Relaxed crystal structures

Y6B (R-3m), relaxed in r2SCAN:
{"group": "R-3m", "cell": {"a": 3.703, "c": 54.155}, "sites": [["Y", "6c", 0, 0, 0.0862], ["Y", "6c", 0, 0, 0.1938], ["Y", "6c", 0, 0, 0.3605], ["B", "3a", 0, 0, 0]]}

Y6B (R-3), relaxed in r2SCAN:
{"group": "R-3", "cell": {"a": 6.414, "c": 18.249}, "sites": [["Y", "18f", 0.3247, -0.0023, 0.0802], ["B", "3a", 0, 0, 0]]}

Y6B (R-3m), relaxed in r2SCAN:
{"group": "R-3m", "cell": {"a": 3.553, "c": 109.709}, "sites": [["Y", "6c", 0, 0, 0.0167], ["Y", "6c", 0, 0, 0.7118], ["Y", "6c", 0, 0, 0.072], ["Y", "6c", 0, 0, 0.7658], ["Y", "6c", 0, 0, 0.1261], ["Y", "6c", 0, 0, 0.8198], ["B", "6c", 0, 0, 0.3331]]}

Y6B (Pmma), relaxed in r2SCAN:
{"group": "Pmma", "cell": {"a": 5.831, "b": 3.683, "c": 76.144}, "sites": [["Y", "2e", 0.25, 0, 0.0103], ["Y", "2e", 0.25, 0, 0.0561], ["Y", "2f", 0.25, 0.5, 0.1006], ["Y", "2e", 0.25, 0, 0.142], ["Y", "2f", 0.25, 0.5, 0.1835], ["Y", "2e", 0.25, 0, 0.2248], ["Y", "2f", 0.25, 0.5, 0.2661], ["Y", "2e", 0.25, 0, 0.3074], ["Y", "2f", 0.25, 0.5, 0.3487], ["Y", "2e", 0.25, 0, 0.39], ["Y", "2f", 0.25, 0.5, 0.4313], ["Y", "2e", 0.25, 0, 0.4726], ["Y", "2e", 0.25, 0, 0.9662], ["Y", "2f", 0.25, 0.5, 0.9265], ["Y", "2e", 0.25, 0, 0.8854], ["Y", "2f", 0.25, 0.5, 0.8443], ["Y", "2e", 0.25, 0, 0.803], ["Y", "2f", 0.25, 0.5, 0.7617], ["Y", "2e", 0.25, 0, 0.7204], ["Y", "2f", 0.25, 0.5, 0.6791], ["Y", "2e", 0.25, 0, 0.6378], ["Y", "2f", 0.25, 0.5, 0.5965], ["Y", "2e", 0.25, 0, 0.5552], ["Y", "2f", 0.25, 0.5, 0.5139], ["B", "4j", 0.5792, 0.5, 0.0114], ["B", "4j", 0.098, 0.5, 0.0312]]}

Y6B (Cmcm), relaxed in r2SCAN:
{"group": "Cmcm", "cell": {"a": 3.6, "b": 65.038, "c": 3.435}, "sites": [["Y", "4c", 0, 0.0243, 0.25], ["Y", "4c", 0, 0.4312, 0.25], ["Y", "4c", 0, 0.1083, 0.25], ["Y", "4c", 0, 0.3513, 0.25], ["Y", "4c", 0, 0.1888, 0.25], ["Y", "4c", 0, 0.2706, 0.25], ["B", "4c", 0, 0.495, 0.25]]}

Y6B (Pmma), relaxed in r2SCAN:
{"group": "Pmma", "cell": {"a": 5.815, "b": 3.6, "c": 39.092}, "sites": [["Y", "2e", 0.25, 0, 0.0282], ["Y", "2e", 0.25, 0, 0.2007], ["Y", "2e", 0.25, 0, 0.3642], ["Y", "2e", 0.25, 0, 0.5267], ["Y", "2e", 0.25, 0, 0.6888], ["Y", "2e", 0.25, 0, 0.8488], ["Y", "2e", 0.25, 0, 0.9357], ["Y", "2f", 0.25, 0.5, 0.1162], ["Y", "2f", 0.25, 0.5, 0.283], ["Y", "2f", 0.25, 0.5, 0.4456], ["Y", "2f", 0.25, 0.5, 0.6079], ["Y", "2f", 0.25, 0.5, 0.7702], ["B", "4j", 0.103, 0.5, 0.9844]]}
